Relaxed structures from a DFT study of a free-standing (101) film of 8 cation layers cut from polar orthorhombic (Pca21) Hf0.5Zr0.5O2; polar axis c, Hf and Zr in alternate planes, with 3 H2O taken up on each face and 1 × (H⁺ taken off on the positive face and H⁺ added on the negative face) per 37 Å² cell

They can include metastable forms, forms that only their symmetry keeps from distorting, and reference structures, such as a clean host or a free molecule. Many lattices were held, and may come from another functional. Learned potentials proposed many of the starting structures, and made any amorphous part.

A film (12 H, 8 Hf, 38 O and 8 Zr atoms), relaxed in r2SCAN+rVV10:
66
Lattice="5.0387 0 0 0 7.3042 0 0 0 32" pbc="T T F"
H 0.59 4.23 6.998
H 0.451 0.19 7.309
H 1.255 6.122 7.53
O 1.217 4.638 7.601
O 1.276 7.153 7.672
H 4.175 1.669 8.705
H 3.348 5.936 8.91
O 4.326 0.892 9.258
O 2.004 2.187 9.574
Zr 1.19 4.078 9.632
O 2.647 5.84 9.565
O 4.379 3.526 9.758
Hf 1.253 0.324 9.87
O 0.301 5.924 10.489
Zr 3.632 2.209 11.184
O 2.246 3.966 11.446
O 2.649 0.187 11.466
O 0.376 1.288 11.572
Hf 3.668 5.561 11.601
O 4.645 3.924 12.386
Zr 1.34 0.327 13.193
O 2.759 2.061 13.197
O 4.63 6.571 13.235
O 2.3 5.612 13.328
Hf 1.35 3.697 13.405
O 0.411 2.011 14.22
Zr 3.701 5.72 14.968
O 2.327 0.182 15.061
O 2.733 3.711 15.141
O 0.4 4.677 15.085
Hf 3.686 1.829 15.191
O 4.686 0.1 15.945
Zr 1.347 3.829 16.792
O 4.65 2.766 16.888
O 2.729 5.592 16.866
O 2.309 1.826 16.96
Hf 1.361 7.233 17.023
O 0.367 5.516 17.772
Zr 3.701 1.948 18.59
O 0.377 0.847 18.712
O 2.33 3.711 18.69
Hf 3.689 5.341 18.834
O 2.742 7.239 18.769
O 4.697 3.617 19.586
Zr 1.346 0.042 20.414
O 2.664 1.805 20.462
O 2.253 5.395 20.546
O 4.638 6.243 20.557
Hf 1.38 3.47 20.69
O 0.34 1.738 21.449
Zr 3.607 5.506 22.213
O 2.888 3.534 22.262
O 2.369 7.272 22.312
Hf 3.625 1.598 22.386
O 0.434 4.478 22.354
H 0.692 4.077 23.219
H 0.592 7.158 23.222
O 4.661 7.155 23.276
O 3.459 2.141 24.414
O 3.478 4.984 24.458
H 3.438 4.012 24.589
H 1.745 2.791 24.689
H 0.174 2.718 24.765
O 0.932 3.33 24.771
H 4.258 5.305 24.925
H 3.588 1.389 25.002

A film (12 H, 8 Hf, 38 O and 8 Zr atoms), relaxed in r2SCAN+rVV10:
66
Lattice="5.0387 0 0 0 7.3042 0 0 0 33.3" pbc="T T F"
H 0.598 4.235 6.997
H 0.464 0.196 7.304
H 1.265 6.127 7.53
O 1.224 4.642 7.602
O 1.287 7.158 7.67
H 4.182 1.669 8.705
H 3.356 5.941 8.911
O 4.334 0.894 9.26
O 2.012 2.189 9.575
Zr 1.198 4.08 9.633
O 2.655 5.843 9.565
O 4.387 3.529 9.762
Hf 1.26 0.327 9.87
O 0.309 5.927 10.49
Zr 3.639 2.211 11.186
O 2.253 3.969 11.447
O 2.656 0.19 11.467
O 0.383 1.291 11.572
Hf 3.675 5.563 11.601
O 4.65 3.927 12.388
Zr 1.345 0.33 13.193
O 2.765 2.064 13.197
O 4.635 6.573 13.234
O 2.305 5.615 13.327
Hf 1.357 3.7 13.405
O 0.417 2.014 14.219
Zr 3.705 5.723 14.967
O 2.333 0.186 15.06
O 2.738 3.714 15.14
O 0.405 4.68 15.083
Hf 3.692 1.833 15.191
O 4.691 0.103 15.942
Zr 1.35 3.833 16.789
O 4.655 2.767 16.885
O 2.733 5.595 16.864
O 2.312 1.83 16.961
Hf 1.367 7.235 17.02
O 0.368 5.52 17.769
Zr 3.703 1.951 18.59
O 0.376 0.842 18.709
O 2.332 3.722 18.689
Hf 3.697 5.35 18.84
O 2.744 7.241 18.767
O 4.694 3.62 19.576
Zr 1.348 0.055 20.41
O 2.663 1.807 20.449
O 2.239 5.409 20.552
O 4.639 6.238 20.573
Hf 1.387 3.467 20.667
O 0.338 1.741 21.423
O 2.861 3.541 22.22
Zr 3.572 5.508 22.227
O 2.383 7.298 22.335
Hf 3.653 1.635 22.411
O 0.409 4.457 22.367
H 0.649 7.165 23.13
H 0.653 4.033 23.198
O 4.72 7.154 23.26
O 3.791 2.352 24.324
O 3.255 4.941 24.395
H 3.419 3.954 24.514
H 4.647 7.07 24.887
H 4.04 1.774 25.054
H 3.66 5.458 25.123
O 4.419 6.934 25.85
H 0.221 6.823 26.303

A film (12 H, 8 Hf, 38 O and 8 Zr atoms), relaxed in r2SCAN+rVV10:
66
Lattice="5.0387 0 0 0 7.3042 0 0 0 31.8" pbc="T T F"
H 1.382 0.691 6.977
H 1.547 5.281 7.13
O 1.436 4.398 7.514
O 1.657 0.039 7.626
H 3.838 0.78 8.324
H 4.076 3.052 8.576
H 3.285 5.853 8.679
O 4.35 0.914 9.13
O 4.308 3.526 9.386
O 2.707 5.829 9.448
O 2.01 2.196 9.528
Zr 1.285 4.114 9.452
Hf 1.248 0.285 9.603
O 0.327 5.858 10.285
Zr 3.612 2.17 11.017
O 2.636 0.186 11.302
O 2.343 4.005 11.289
O 0.328 1.234 11.385
Hf 3.696 5.609 11.436
O 4.742 3.879 12.022
Zr 1.331 0.341 12.993
O 2.754 2.079 13.01
O 4.651 6.54 13.074
Hf 1.356 3.713 13.196
O 2.314 5.619 13.173
O 0.393 2.03 14.015
Zr 3.69 5.735 14.81
O 2.318 0.206 14.881
O 0.375 4.659 14.878
Hf 3.682 1.845 15.012
O 2.727 3.72 14.964
O 4.676 0.118 15.767
Zr 1.333 3.839 16.599
O 4.641 2.772 16.71
O 2.704 5.606 16.689
O 2.296 1.841 16.784
Hf 1.349 7.253 16.844
O 0.339 5.525 17.572
Zr 3.685 1.962 18.412
O 0.36 0.857 18.534
O 2.312 3.726 18.508
O 2.726 7.251 18.591
Hf 3.673 5.353 18.654
O 4.679 3.631 19.407
Zr 1.33 0.056 20.236
O 2.646 1.819 20.282
O 2.236 5.408 20.367
O 4.623 6.253 20.376
Hf 1.363 3.484 20.509
O 0.322 1.752 21.269
Zr 3.59 5.518 22.033
O 2.87 3.547 22.082
O 2.352 7.285 22.133
Hf 3.607 1.612 22.206
O 0.416 4.49 22.176
H 0.674 4.09 23.041
H 0.575 7.17 23.042
O 4.644 7.168 23.095
O 3.44 2.155 24.234
O 3.456 4.999 24.281
H 3.415 4.027 24.411
H 1.723 2.803 24.512
H 0.153 2.731 24.586
O 0.911 3.343 24.596
H 4.238 5.317 24.747
H 3.567 1.403 24.823
